Relaxed structures: Fm-3m Au(100) on Pm-3m BaNbO3(100)

2 cells of Au(100) on 1 of BaNbO3(100), with [010] along [010]; the film is strained by −0.6% and −0.6% in the plane and +0.9% along its normal. The learned potential PET-MAD placed the film on the substrate, for up to three pairs of terminations. DFT then relaxed up to 6 Å on each side of the interface, with the rest of the substrate held and the rest of the film rigid, and the same atoms of each slab alone.

The interface (Au12Ba3Nb3O9), relaxed in r2SCAN+rVV10:
27
Lattice="4.0871 0 0 0 4.0871 0 0 0 38.4" pbc="T T F"
O 0.001 2.045 7.331
O 2.042 4.086 7.33
Nb 2.044 2.044 7.399
O 2.045 2.043 9.335
Ba 4.085 4.085 9.292
O 2.046 0 11.392
O 0.002 2.044 11.393
Nb 2.045 2.043 11.398
O 2.045 2.044 13.446
Ba 0.001 0.001 13.47
O 2.044 0.001 15.467
O 0.001 2.045 15.467
Nb 2.044 2.046 15.543
O 2.044 2.044 17.416
Ba 0 0.005 17.755
Au 2.04 0.012 20.63
Au 4.083 2.056 20.63
Au 4.082 0.013 22.726
Au 2.039 2.057 22.719
Au 2.038 0.013 24.765
Au 4.081 2.057 24.765
Au 4.08 0.012 26.804
Au 2.037 2.056 26.804
Au 2.029 0.003 28.893
Au 4.073 2.046 28.893
Au 4.074 0.003 30.955
Au 2.03 2.046 30.955

The strained slab of Fm-3m Au(100) alone (Au12), relaxed in r2SCAN+rVV10:
12
Lattice="4.0871 0 0 0 4.0871 0 0 0 24" pbc="T T F"
Au 2.033 0.014 6.808
Au 4.077 2.058 6.808
Au 4.075 0.014 8.871
Au 2.031 2.058 8.871
Au 2.031 0.015 10.959
Au 4.075 2.058 10.959
Au 4.078 0.016 13.04
Au 2.034 2.06 13.04
Au 2.027 0.006 15.129
Au 4.07 2.05 15.129
Au 4.071 0.007 17.192
Au 2.028 2.05 17.192

The interface (Au12Ba3Nb3O9), relaxed in r2SCAN+rVV10:
27
Lattice="4.0871 0 0 0 4.0871 0 0 0 38.4" pbc="T T F"
O 2.041 2.039 7.558
Ba 0.006 4.086 7.642
O 0 2.042 9.571
Nb 2.043 2.041 9.571
O 2.045 4.084 9.571
O 2.043 2.043 11.622
Ba 4.085 4.083 11.656
O 0 2.038 13.657
Nb 2.044 2.04 13.683
O 2.047 4.084 13.657
O 2.023 2.062 15.716
Ba 0.03 4.054 15.744
O 2.045 0.031 17.636
O 4.055 2.039 17.636
Nb 2.156 1.928 17.734
Au 3.761 0.345 20.434
Au 1.726 2.38 20.409
Au 1.72 0.337 22.508
Au 3.771 2.388 22.508
Au 3.763 0.349 24.551
Au 1.721 2.391 24.566
Au 1.718 0.352 26.604
Au 3.761 2.395 26.604
Au 3.754 0.342 28.693
Au 1.71 2.385 28.693
Au 1.711 0.342 30.755
Au 3.755 2.386 30.755
